Relaxed structures: P63/mmc BN(0001) on F-43m YNiSb(110)

10 cells of BN(0001) on 2 of YNiSb(110), with [1-100] along [1-10]; the film is strained by +3.0% and +0.9% in the plane and +0.5% along its normal. The learned potential PET-MAD placed the film on the substrate, for up to three pairs of terminations. DFT then relaxed up to 6 Å on each side of the interface, with the rest of the substrate held and the rest of the film rigid, and the same atoms of each slab alone.

The interface (60 B, 60 N, 20 Ni, 20 Sb and 20 Y atoms), relaxed in r2SCAN+rVV10:
180
Lattice="4.4633 0 0 0 12.624 0 0 0 53.76" pbc="T T F"
Sb 2.232 0.065 6.795
Sb 2.232 6.377 6.795
Y 2.229 3.201 6.856
Y 2.229 9.513 6.856
Ni 4.46 1.512 7.047
Ni 4.46 7.824 7.047
Sb 4.461 3.168 9.082
Ni 2.231 4.711 9.098
Y 0.001 6.306 9.105
Sb 4.461 9.48 9.082
Ni 2.231 11.023 9.098
Y 0.001 12.618 9.105
Sb 2.232 0 11.331
Ni 0 1.578 11.331
Y 2.232 3.156 11.331
Sb 2.232 6.312 11.331
Ni 0 7.89 11.331
Y 2.232 9.468 11.331
Y 0 0 13.563
Sb 0 3.156 13.563
Ni 2.232 4.734 13.563
Y 0 6.312 13.563
Sb 0 9.468 13.563
Ni 2.232 11.046 13.563
Sb 2.232 0 15.794
Ni 0 1.578 15.794
Y 2.232 3.156 15.794
Sb 2.232 6.312 15.794
Ni 0 7.89 15.794
Y 2.232 9.468 15.794
Y 0 0 18.026
Sb 0 3.156 18.026
Ni 2.232 4.734 18.026
Y 0 6.312 18.026
Sb 0 9.468 18.026
Ni 2.232 11.046 18.026
Sb 2.232 0 20.258
Ni 0 1.578 20.258
Y 2.232 3.156 20.258
Sb 2.232 6.312 20.258
Ni 0 7.89 20.258
Y 2.232 9.468 20.258
Sb 4.462 3.148 22.474
Ni 2.23 4.745 22.471
Y 4.462 6.3 22.496
Sb 4.462 9.46 22.478
Ni 2.23 11.055 22.475
Y 4.461 12.611 22.498
Ni 4.46 1.514 24.72
Y 2.228 3.157 24.693
Sb 2.229 6.343 24.75
Ni 4.46 7.826 24.722
Y 2.228 9.476 24.703
Sb 2.228 0.029 24.756
Ni 2.227 4.716 26.741
Ni 2.227 11.034 26.764
Sb 4.458 3.205 26.921
Sb 4.458 9.518 26.935
Y 4.456 0.04 26.997
Y 4.459 6.349 26.982
N 0.059 0.127 30.094
B 1.555 0.129 30.174
N 2.296 1.391 30.224
B 3.778 1.405 30.22
N 2.291 11.486 30.208
B 3.772 11.477 30.211
B 1.544 2.655 30.295
N 2.295 3.912 30.329
B 3.776 3.905 30.318
N 0.062 5.177 30.303
B 1.549 5.17 30.308
N 2.289 6.44 30.306
B 3.773 6.439 30.332
N 0.058 7.698 30.32
B 1.543 7.706 30.315
N 2.287 8.963 30.309
B 3.769 8.969 30.29
N 0.057 10.23 30.32
B 1.537 10.221 30.263
N 0.066 2.649 30.363
B 0.015 0.144 33.539
N 1.498 0.144 33.534
B 2.247 1.406 33.542
N 3.731 1.406 33.542
B 0.017 2.669 33.549
B 0.015 10.242 33.545
N 1.499 10.244 33.546
B 2.247 11.505 33.538
N 3.731 11.506 33.538
N 1.501 2.669 33.552
B 2.249 3.931 33.557
N 3.732 3.932 33.559
B 0.017 5.193 33.564
N 1.5 5.194 33.56
B 2.248 6.457 33.56
N 3.731 6.456 33.56
B 0.016 7.719 33.56
N 1.5 7.719 33.558
B 2.248 8.982 33.552
N 3.731 8.98 33.555
N 0.051 0.137 36.812
B 1.535 0.137 36.812
N 2.283 1.399 36.812
B 3.766 1.399 36.812
N 0.051 2.662 36.812
B 1.535 2.662 36.812
N 2.283 3.924 36.812
B 3.766 3.924 36.812
N 0.051 5.186 36.812
B 1.535 5.186 36.812
N 2.283 6.449 36.812
B 3.766 6.449 36.812
N 0.051 7.711 36.812
B 1.535 7.711 36.812
N 2.283 8.974 36.812
B 3.766 8.974 36.812
N 0.051 10.236 36.812
B 1.535 10.236 36.812
N 2.283 11.498 36.812
B 3.766 11.498 36.812
B 0.046 0.138 40.065
N 1.529 0.138 40.066
B 2.278 1.4 40.065
N 3.761 1.4 40.066
B 0.046 2.663 40.065
N 1.529 2.663 40.066
B 2.278 3.925 40.065
N 3.761 3.925 40.066
B 0.046 5.187 40.065
N 1.529 5.187 40.066
B 2.278 6.45 40.065
N 3.761 6.45 40.066
B 0.046 7.712 40.065
N 1.529 7.712 40.066
B 2.278 8.975 40.065
N 3.761 8.975 40.066
B 0.046 10.237 40.065
N 1.529 10.237 40.066
B 2.278 11.499 40.065
N 3.761 11.499 40.066
N 0.057 0.126 43.458
B 1.541 0.127 43.458
N 2.289 1.389 43.458
B 3.773 1.389 43.458
N 0.057 2.651 43.458
B 1.541 2.651 43.458
N 2.289 3.913 43.458
B 3.773 3.914 43.458
N 0.057 5.176 43.458
B 1.541 5.176 43.458
N 2.289 6.438 43.458
B 3.773 6.439 43.458
N 0.057 7.701 43.458
B 1.541 7.701 43.458
N 2.289 8.963 43.458
B 3.773 8.963 43.458
N 0.057 10.225 43.458
B 1.541 10.226 43.458
N 2.289 11.488 43.458
B 3.773 11.488 43.458
B 0.052 0.133 46.825
N 1.535 0.133 46.827
B 2.283 1.395 46.825
N 3.767 1.395 46.827
B 0.052 2.658 46.825
N 1.535 2.657 46.827
B 2.283 3.92 46.825
N 3.767 3.92 46.827
B 0.052 5.182 46.825
N 1.535 5.182 46.827
B 2.283 6.445 46.825
N 3.767 6.445 46.827
B 0.052 7.707 46.825
N 1.535 7.707 46.827
B 2.283 8.97 46.825
N 3.767 8.969 46.827
B 0.052 10.232 46.825
N 1.535 10.232 46.827
B 2.283 11.494 46.825
N 3.767 11.494 46.827

The strained slab of P63/mmc BN(0001) alone (60 B and 60 N atoms), relaxed in r2SCAN+rVV10:
120
Lattice="4.4633 0 0 0 12.624 0 0 0 30.24" pbc="T T F"
N 0.041 0.149 6.732
B 1.525 0.149 6.733
N 2.272 1.411 6.733
B 3.756 1.411 6.734
N 0.04 2.674 6.732
B 1.525 2.674 6.733
N 2.272 3.937 6.732
B 3.756 3.937 6.733
N 0.04 5.199 6.732
B 1.524 5.199 6.732
N 2.272 6.462 6.732
B 3.756 6.462 6.735
N 0.041 7.724 6.732
B 1.525 7.724 6.732
N 2.272 8.986 6.732
B 3.756 8.986 6.734
N 0.04 10.249 6.732
B 1.524 10.248 6.734
N 2.272 11.511 6.732
B 3.756 11.511 6.733
B 0.015 0.155 10.097
N 1.498 0.155 10.097
B 2.246 1.417 10.097
N 3.73 1.417 10.098
B 0.015 2.68 10.098
N 1.498 2.68 10.097
B 2.246 3.942 10.097
N 3.729 3.942 10.098
B 0.015 5.205 10.097
N 1.498 5.204 10.098
B 2.246 6.467 10.098
N 3.729 6.467 10.098
B 0.015 7.729 10.098
N 1.498 7.729 10.097
B 2.246 8.992 10.097
N 3.73 8.991 10.097
B 0.015 10.254 10.098
N 1.498 10.254 10.097
B 2.246 11.516 10.097
N 3.73 11.516 10.097
N 0.018 0.158 13.493
B 1.502 0.158 13.494
N 2.25 1.42 13.493
B 3.733 1.42 13.494
N 0.018 2.683 13.493
B 1.502 2.683 13.494
N 2.25 3.945 13.493
B 3.733 3.945 13.494
N 0.018 5.208 13.493
B 1.502 5.208 13.494
N 2.25 6.47 13.493
B 3.733 6.47 13.494
N 0.018 7.732 13.493
B 1.502 7.732 13.494
N 2.25 8.995 13.493
B 3.733 8.995 13.494
N 0.018 10.257 13.493
B 1.502 10.257 13.494
N 2.25 11.52 13.493
B 3.733 11.52 13.494
B 0.013 0.159 16.747
N 1.496 0.159 16.747
B 2.245 1.421 16.747
N 3.728 1.421 16.747
B 0.013 2.684 16.747
N 1.496 2.684 16.747
B 2.245 3.946 16.747
N 3.728 3.946 16.747
B 0.013 5.209 16.747
N 1.496 5.208 16.747
B 2.245 6.471 16.747
N 3.728 6.471 16.747
B 0.013 7.733 16.747
N 1.496 7.733 16.747
B 2.245 8.996 16.747
N 3.728 8.996 16.747
B 0.013 10.258 16.747
N 1.496 10.258 16.747
B 2.245 11.521 16.747
N 3.728 11.521 16.747
N 0.024 0.147 20.139
B 1.508 0.148 20.139
N 2.256 1.41 20.139
B 3.74 1.41 20.139
N 0.024 2.672 20.139
B 1.508 2.673 20.139
N 2.256 3.935 20.139
B 3.74 3.935 20.139
N 0.024 5.197 20.139
B 1.508 5.197 20.139
N 2.256 6.46 20.139
B 3.74 6.46 20.139
N 0.024 7.722 20.139
B 1.508 7.722 20.139
N 2.256 8.984 20.139
B 3.74 8.985 20.139
N 0.024 10.247 20.139
B 1.508 10.247 20.139
N 2.256 11.509 20.139
B 3.74 11.509 20.139
B 0.019 0.154 23.506
N 1.502 0.154 23.508
B 2.251 1.416 23.506
N 3.734 1.416 23.508
B 0.019 2.679 23.506
N 1.502 2.679 23.508
B 2.251 3.941 23.506
N 3.734 3.941 23.508
B 0.019 5.204 23.506
N 1.502 5.203 23.508
B 2.251 6.466 23.506
N 3.734 6.466 23.508
B 0.019 7.728 23.506
N 1.502 7.728 23.508
B 2.251 8.991 23.506
N 3.734 8.991 23.508
B 0.019 10.253 23.506
N 1.502 10.253 23.508
B 2.251 11.515 23.506
N 3.734 11.515 23.508
